Relaxed surfaces of In7ScCGe7O28 (P1)

Miller indices refer to the conventional cell with roughly a = 7.3 Å, b = 10.0 Å, c = 9.0 Å, alpha = 70.3°, beta = 107.7°, gamma = 76.8°. A slab's termination, or an adsorbate's site, needn't be the most stable one. Unless it was free, the lattice is the bulk crystal's, which may come from another functional.

A (-113) slab (4 C, 28 Ge, 28 In, 112 O and 4 Sc atoms), relaxed in r2SCAN with the first 70 atoms held:
176
Lattice="13.6573 0 0 2.4723 13.4375 0 0 0 26.8517" pbc="T T F"
O 11.857 9.937 11.324
O 10.702 3.108 11.443
O 5.003 9.971 11.488
O 13.903 11.613 11.646
C 2.406 2.003 11.705
Ge 9.29 2.1 11.713
O 3.474 2.907 11.737
Ge 3.743 8.776 11.734
Ge 10.544 8.833 11.679
In 5.748 2.654 11.844
In 3.609 5.201 11.845
In 10.578 5.249 11.849
Ge 7.074 5.926 11.793
Sc 7.036 9.495 11.835
In 13.902 9.497 11.776
In 11.83 12.009 11.78
In 12.911 2.655 11.905
In 4.935 12.25 11.902
Ge 15.213 12.691 11.94
O 5.71 4.799 11.978
O 12.675 4.831 12.001
O 7.019 11.59 12.011
Ge 13.914 6.051 12.112
Ge 8.439 12.598 12.135
O 8.577 5.291 12.447
O 6.769 7.549 12.368
O 5.554 0.773 12.663
O 12.243 0.756 12.676
O 1.742 5.355 12.709
O 13.529 7.661 12.718
O 2.948 11.937 12.677
O 9.972 11.95 12.732
O 1.962 1.563 12.977
O 9.202 2.163 13.435
O 3.789 8.584 13.447
O 10.736 8.949 13.405
O 12.605 2.915 14.046
O 6.923 9.676 14.006
O 13.788 9.976 14.022
O 5.743 2.954 14.07
O 3.865 5.138 14.102
O 10.748 5.104 14.056
O 12.283 11.769 14.062
O 5.128 11.911 14.058
O 6.727 5.669 14.302
O 8.044 12.277 14.42
O 13.53 5.703 14.465
O 8.773 7.345 14.623
Ge 12.27 4.508 14.712
Ge 5.414 4.565 14.657
C 13.406 11.172 14.682
Ge 6.632 11.269 14.69
O 14.473 12.076 14.714
In 12.136 0.933 14.823
In 5.448 0.981 14.826
Ge 1.944 1.658 14.77
Sc 1.906 5.226 14.813
In 8.772 5.229 14.753
In 6.7 7.741 14.757
In 3.09 11.823 14.821
In 13.462 7.982 14.88
Ge 10.083 8.422 14.917
In 10.254 11.824 14.883
O 0.579 0.531 14.956
O 7.545 0.563 14.979
O 1.889 7.321 14.989
Ge 8.783 1.783 15.09
Ge 3.309 8.33 15.113
O 1.639 3.281 15.346
O 3.447 1.023 15.424
O 5.628 3.386 7.503
O 6.006 6.24 8.094
O 12.835 6.921 8.09
O 9.147 11.32 8.061
O 2.294 11.425 8.149
O 1.002 4.729 8.187
O 7.238 13.369 8.169
O 11.586 0.145 8.31
O 7.661 0.623 8.33
O 0.877 0.749 8.255
O 2.104 7.425 8.326
O 9.025 7.511 8.275
O 2.951 2.456 8.412
O 11.044 9.195 8.636
In 7.256 2.697 8.745
Ge 4.423 3.374 8.739
Ge 14.319 6.33 8.738
Ge 8.799 12.875 8.738
Ge 15.67 13.055 8.706
O 9.706 2.429 8.763
O 7.66 4.843 8.768
In 10.91 6.992 8.769
O 4.207 9.107 8.771
In 8.845 9.452 8.772
Sc 9.722 0.333 8.881
In 2.963 0.406 8.905
In 0.946 2.851 8.928
C 6.878 5.809 8.934
In 4.126 6.855 8.907
In 2.075 9.531 8.853
Ge 12.182 10.182 9.372
Ge 10.962 3.332 9.524
O 13.763 9.529 9.55
O 11.889 11.858 9.51
O 3.865 4.874 9.563
O 10.721 5.025 9.625
Ge 5.278 10.225 9.553
O 12.591 2.743 9.683
O 6.872 9.642 9.655
O 4.909 11.899 9.704
O 5.418 2.395 9.846
O 6.912 6.48 10.077
O 15.927 13.231 10.447
O 14.415 6.529 10.481
O 9.025 12.843 10.48
O 9.689 0.55 10.986
O 2.77 0.8 11.033
O 7.828 2.693 10.969
O 4.024 7.206 11.004
O 10.911 7.256 11.018
O 2.288 9.449 11.033
O 1.27 2.597 11.071
O 9.033 9.433 11.052
O 11.555 7.634 15.482
O 9.564 10.012 15.475
O 10.268 1.121 15.721
O 8.435 3.356 15.72
O 4.807 7.724 15.733
O 2.928 9.936 15.671
O 12.968 10.739 15.938
O 11.774 4.189 16.318
O 6.277 10.82 16.307
O 5.366 4.502 16.383
O 5.693 1.173 16.841
O 2.044 5.409 16.79
O 8.458 5.591 16.926
O 7.002 7.346 16.941
O 12.491 0.944 17.008
O 3.13 12.193 16.992
O 13.749 7.584 17.097
O 9.867 12.193 17.088
Ge 0.476 0.461 17.251
O 9.748 8.156 17.279
C 7.749 6.478 17.63
In 11.672 7.616 17.716
O 2.849 8.001 17.739
In 9.543 10.143 17.711
Ge 6.92 0.324 17.845
Sc 10.455 1.004 17.785
O 8.402 1.349 17.8
O 1.703 1.476 17.837
Ge 1.526 6.782 17.828
In 2.862 10.161 17.819
Ge 13.103 10.917 17.771
In 8.379 3.61 17.922
In 5.032 7.599 17.914
Ge 11.863 4.199 18.1
Ge 5.087 4.254 18.115
Ge 6.244 10.967 18.081
In 4.037 0.957 18.182
In 1.63 3.86 18.225
O 11.765 9.842 18.178
O 12.858 12.58 18.201
O 3.702 3.122 18.391
O 10.42 3.107 18.368
O 4.894 9.737 18.36
O 14.62 10.389 18.414
O 13.303 3.341 18.537
O 5.64 12.533 18.484
O 6.535 3.525 18.729
O 4.627 5.806 18.737
O 11.551 5.795 18.65
O 7.729 10.34 18.668
O 7.658 6.389 18.839
O 5.857 0.256 19.202
O 1.311 5.778 19.212

A (-113) slab (4 C, 28 Ge, 28 In, 112 O and 4 Sc atoms), relaxed in r2SCAN with the first 75 atoms held:
176
Lattice="13.6573 0 0 2.4723 13.4375 0 0 0 26.2512" pbc="T T F"
O 5.003 9.971 10.887
O 13.903 11.613 11.045
C 2.406 2.003 11.104
Ge 9.29 2.1 11.112
O 3.474 2.907 11.136
Ge 3.743 8.776 11.134
Ge 10.544 8.833 11.078
In 5.748 2.654 11.243
In 3.609 5.201 11.245
In 10.578 5.249 11.248
Ge 7.074 5.926 11.192
Sc 7.036 9.495 11.235
In 13.902 9.497 11.175
In 11.83 12.009 11.179
In 12.911 2.655 11.305
In 4.935 12.25 11.301
Ge 15.213 12.691 11.339
O 5.71 4.799 11.378
O 12.675 4.831 11.401
O 7.019 11.59 11.411
Ge 13.914 6.051 11.512
Ge 8.439 12.598 11.535
O 8.577 5.291 11.846
O 6.769 7.549 11.768
O 5.554 0.773 12.063
O 12.243 0.756 12.076
O 1.742 5.355 12.108
O 13.529 7.661 12.118
O 2.948 11.937 12.076
O 9.972 11.95 12.132
O 1.962 1.563 12.376
O 9.202 2.163 12.835
O 3.789 8.584 12.846
O 10.736 8.949 12.805
O 12.605 2.915 13.446
O 6.923 9.676 13.405
O 13.788 9.976 13.422
O 5.743 2.954 13.469
O 3.865 5.138 13.501
O 10.748 5.104 13.455
O 12.283 11.769 13.461
O 5.128 11.911 13.457
O 6.727 5.669 13.701
O 8.044 12.277 13.82
O 13.53 5.703 13.865
O 8.773 7.345 14.023
Ge 12.27 4.508 14.111
Ge 5.414 4.565 14.056
C 13.406 11.172 14.082
Ge 6.632 11.269 14.09
O 14.473 12.076 14.114
In 12.136 0.933 14.222
In 5.448 0.981 14.226
Ge 1.944 1.658 14.17
Sc 1.906 5.226 14.212
In 8.772 5.229 14.153
In 6.7 7.741 14.157
In 3.09 11.823 14.221
In 13.462 7.982 14.279
Ge 10.083 8.422 14.317
In 10.254 11.824 14.282
O 0.579 0.531 14.355
O 7.545 0.563 14.378
O 1.889 7.321 14.388
Ge 8.783 1.783 14.489
Ge 3.309 8.33 14.512
O 1.639 3.281 14.745
O 3.447 1.023 14.824
O 2.896 9.943 15.04
O 10.269 1.087 15.086
O 8.399 3.393 15.095
O 4.842 7.682 15.11
O 11.475 7.669 15.054
O 9.585 9.925 15.053
O 12.961 10.733 15.354
O 7.245 4.713 7.527
O 0.903 4.764 7.549
O 12.797 6.985 7.482
O 9.111 11.369 7.478
O 2.285 11.452 7.509
O 4.795 0.061 7.575
O 0.872 0.759 7.638
O 11.592 0.177 7.688
O 7.67 0.677 7.735
O 2.03 7.472 7.701
O 8.992 7.542 7.687
O 2.934 2.473 7.916
Ge 4.332 3.662 7.889
O 6.045 6.552 7.947
O 11.032 9.239 7.906
O 9.705 2.453 8.13
Ge 14.267 6.361 8.128
Ge 8.797 12.934 8.144
Ge 15.679 13.077 8.086
In 10.882 7.03 8.153
O 4.18 9.112 8.174
In 8.836 9.488 8.166
In 2.065 9.573 8.236
Sc 9.747 0.325 8.259
In 2.958 0.445 8.312
In 7.45 2.725 8.337
In 0.966 2.894 8.331
C 6.905 5.682 8.286
In 3.974 6.845 8.36
Ge 12.182 10.191 8.68
Ge 10.993 3.364 8.86
O 13.765 9.56 8.916
O 11.899 11.873 8.863
O 12.607 2.759 9.048
O 10.703 5.049 8.97
Ge 5.27 10.214 8.954
O 5.516 2.766 9.074
O 3.619 4.952 9.094
O 6.867 9.62 9.066
O 4.947 11.902 9.091
O 7.523 5.753 9.449
O 15.911 13.219 9.834
O 14.37 6.556 9.876
O 9.027 12.913 9.891
O 9.652 0.551 10.371
O 2.774 0.795 10.445
O 7.822 2.719 10.436
O 4.092 7.229 10.436
O 10.899 7.257 10.422
O 2.278 9.432 10.428
O 1.263 2.594 10.483
O 9.031 9.441 10.468
O 11.836 9.922 10.547
O 10.686 3.109 10.706
O 11.845 4.272 15.743
O 6.367 10.89 15.733
O 5.375 4.453 15.762
O 1.878 5.418 16.278
O 8.675 5.723 16.316
O 7.167 7.546 16.324
O 5.638 0.906 16.353
O 12.426 0.932 16.375
O 13.694 7.624 16.403
O 9.941 12.12 16.389
O 3.112 12.154 16.387
O 9.421 7.881 16.921
O 1.58 1.395 17
O 8.434 1.406 16.986
C 8.299 6.946 17.005
O 2.893 8.039 16.969
In 3.679 0.946 17.126
Ge 7.089 0.245 17.216
Ge 0.198 0.251 17.216
Sc 10.507 0.948 17.185
In 1.55 3.54 17.157
Ge 1.497 6.931 17.203
In 11.672 7.551 17.193
In 2.805 10.214 17.209
In 9.486 10.153 17.192
Ge 13.019 10.853 17.171
In 8.398 3.744 17.266
In 5.174 7.615 17.265
Ge 5.076 4.25 17.486
Ge 11.845 4.198 17.518
O 11.613 9.717 17.515
Ge 6.237 10.955 17.503
O 3.666 3.099 17.585
O 12.707 12.5 17.578
O 10.418 3.11 17.733
O 4.899 9.743 17.732
O 14.494 10.195 17.766
O 13.342 3.47 17.981
O 5.782 12.554 17.956
O 6.55 3.555 18.092
O 4.651 5.829 18.074
O 11.481 5.777 18.12
O 7.705 10.29 18.128
O 7.991 6.684 18.236
O 14.77 6.416 18.776
O 9.101 13.316 18.812
O 15.833 13.327 18.805

A (100) slab (2 C, 14 Ge, 14 In, 56 O and 2 Sc atoms), relaxed in r2SCAN with the first 40 atoms held:
88
Lattice="8.9854 0 0 3.3872 9.4092 0 0 0 26.9968" pbc="T T F"
O 5.166 0.623 11.232
O 2.102 5.277 11.245
In 2.862 0.839 11.298
Sc 8.992 5.537 11.34
O 0.604 0.442 11.483
Ge 6.062 3.845 11.463
C 3.282 8.624 11.544
O 6.831 5.419 11.608
O 4.352 3.829 11.699
O 8.621 7.322 12.243
O 11.07 8.955 12.227
O 2.085 2.504 12.308
Ge 2.769 4.127 12.378
O 3.949 7.682 12.362
Ge 9.282 8.934 12.394
In 8.904 2.269 12.489
In 6.238 7.217 12.488
O 6.769 2.74 12.627
O 9.471 4.436 13.084
O 6.835 9.173 13.053
O 3.067 4.894 13.913
O 5.902 0.176 14.05
In 3.296 7.029 14.348
O 5.448 6.733 14.36
O 8.319 1.977 14.544
O 1.541 0.439 14.625
Ge 3.281 0.417 14.67
In 6.184 2.219 14.659
Ge 9.414 5.187 14.667
O 3.95 2.025 14.794
O 10.16 6.775 14.772
O 7.721 5.455 14.853
O 5.518 3.977 15.502
Ge 9.114 0.797 15.556
Ge 6.122 5.615 15.553
O 11.704 8.655 15.64
In 3.362 3.837 15.754
O 10.149 4.118 15.859
In 9.566 8.543 15.902
O 7.306 8.776 15.905
O 4.598 2.561 7.463
O 10.957 7.23 7.693
O 7.709 4.341 7.847
O 7.505 7.542 7.879
O 1.247 2.887 7.952
O 4.941 8.982 8.016
In 5.642 4.436 8.114
Ge 2.972 2.832 8.262
Ge 9.222 7.445 8.318
In 11.898 9.134 8.367
O 7.837 1.628 8.612
O 3.444 4.467 8.588
O 9.651 9.086 8.648
Ge 8.639 3.183 8.782
O 5.095 6.312 8.834
Ge 5.98 7.832 8.814
In 5.491 1.406 9.232
O 3.336 1.625 9.478
In 2.777 6.155 9.455
O 9.459 6.249 9.542
O 6.108 3.29 9.831
O 3.08 8.119 10.285
O 8.818 3.521 10.533
O 6.292 8.233 10.51
O 3.612 5.935 16.433
O 6.437 1.214 16.783
O 0.624 1.498 17.058
O 8.835 7.191 17.203
O 6.314 5.896 17.278
O 2.964 3.207 17.656
C 7.128 1.554 17.849
In 9.784 3.473 17.862
Sc 6.941 7.906 17.922
O 7.352 2.838 18.023
Ge 3.612 6.495 18.127
O 4.658 7.93 18.212
In 5.74 4.158 18.537
O 3.09 0.375 18.562
O 7.604 0.681 18.612
In 0.85 0.393 18.833
Ge 9.344 6.628 18.803
O 11.071 7.045 18.836
Ge 3.304 2.059 18.969
O 9.053 4.931 18.998
O 4.289 5.352 19.24
O 4.896 2.478 19.464
O 1.584 2.202 19.611
O 8.023 7.465 19.562

A (10-2) slab (3 C, 21 Ge, 21 In, 84 O and 3 Sc atoms), relaxed in r2SCAN with the first 54 atoms held:
132
Lattice="10.0003 0 0 3.6299 13.166 0 0 0 28.0927" pbc="T T F"
O 5.522 2.567 11.648
O 2.6 1.021 11.831
O 4.415 7.463 11.819
O 7.452 11.804 11.832
O 7.892 0.309 11.894
O 9.997 6.689 12.047
O 4.586 10.389 12.112
O 7.578 3.561 12.164
O 5.627 4.809 12.174
O 9.662 10.032 12.241
O 2.633 3.838 12.342
In 4.687 0.691 12.412
C 6.182 3.549 12.423
In 6.432 6.946 12.353
Ge 7.921 10.21 12.4
O 12.108 11.276 13.548
Ge 11.38 12.836 13.495
In 9.064 2.813 13.595
In 11.154 9.389 13.553
O 2.982 5.944 13.734
Ge 9.606 6.298 13.71
O 7.861 6.351 13.714
O 4.856 12.568 13.7
O 9.651 12.796 13.731
O 6.088 3.114 13.768
O 3.196 8.854 13.76
O 1.294 2.268 13.905
O 10.191 4.664 13.903
O 7.326 10.283 14.019
In 4.008 10.751 14.325
O 3.729 0.637 14.368
O 8.592 0.882 14.429
Sc 2.168 4.136 14.383
O 5.493 7.2 14.378
Ge 3.753 7.338 14.438
Ge 1.982 0.771 14.509
O 10.43 7.661 14.478
Ge 5.463 3.268 15.444
O 3.723 3.431 15.491
In 6.998 6.479 15.707
Ge 7.071 9.919 15.71
In 8.821 12.914 15.718
O 8.784 3.09 15.75
O 5.312 10.005 15.789
O 10.815 9.952 15.798
O 6.078 1.682 15.969
O 9.116 6.024 15.982
O 3.185 7.694 16.045
O 7.893 8.407 15.981
O 1.661 0.908 16.197
O 6.25 4.609 16.263
O 12.871 10.947 16.314
O 10.92 12.195 16.324
O 1.325 4.251 16.391
O 4.813 8.841 6.615
O 4.447 11.006 6.952
C 5.168 9.879 7.108
O 2.373 3.988 7.294
O 1.438 1.281 7.488
O 5.078 6.163 7.828
O 6.306 10.056 7.811
Ge 2.512 2.47 8.147
In 4.81 12.578 8.131
O 4.15 1.866 8.255
In 3.156 5.512 8.316
O 6.869 3.983 9.126
Ge 5.899 5.463 9.193
O 7.788 1.508 9.513
In 5.684 2.239 9.486
In 6.522 8.825 9.453
O 9.981 8.014 9.582
O 6.22 12.296 9.635
O 9.522 5.123 9.665
O 4.479 9.185 9.675
O 8.439 10.422 9.676
O 11.125 11.639 9.682
O 1.914 2.935 9.776
O 4.411 4.682 9.864
Ge 7.89 12.018 9.999
O 3.646 12.888 10.023
O 2.118 6.213 10.074
O 6.688 6.757 10.114
In 8.646 3.399 10.209
Sc 10.447 9.816 10.231
Ge 11.875 13.089 10.201
Ge 10.345 6.489 10.314
O 5.244 0.241 10.363
Ge 3.787 9.054 11.241
O 12.039 9.183 11.389
Ge 1.781 2.564 11.462
In 5.104 12.328 11.499
O 10.008 2.557 11.648
In 3.531 5.534 11.582
O 7.094 8.886 11.61
In 8.375 1.071 16.505
O 7.859 11.246 16.52
Ge 9.582 4.424 16.589
In 10.049 8.079 16.554
C 11.472 10.9 16.6
O 4.479 0.324 17.705
In 2.811 3.644 17.664
In 4.375 10.211 17.722
O 6.476 6.929 17.772
Ge 3.015 7.218 17.753
Ge 1.428 0.64 17.906
Ge 5.561 1.631 17.922
O 11.382 10.492 17.923
O 11.292 7.126 18.012
O 9.674 0.698 18.083
O 3.702 5.57 18.115
O 4.83 3.147 18.235
O 9.148 4.034 18.203
O 8.977 8.482 18.276
O 7.189 1.412 18.354
O 6.472 9.745 18.387
O 5.447 12.149 18.365
In 5.792 5.099 18.468
Sc 7.498 11.54 18.506
O 3.861 8.457 18.622
O 2.18 1.979 18.694
Ge 7.279 8.202 18.753
O 9.101 11.448 19.518
Ge 10.744 10.863 19.608
In 8.544 0.919 19.912
Ge 8.745 4.297 19.924
O 7.002 4.495 19.933
In 9.821 7.598 20.02
O 11.784 12.142 20.253
O 7.655 7.75 20.362
O 10.869 9.343 20.435
O 9.787 5.578 20.472
O 9.049 2.707 20.659
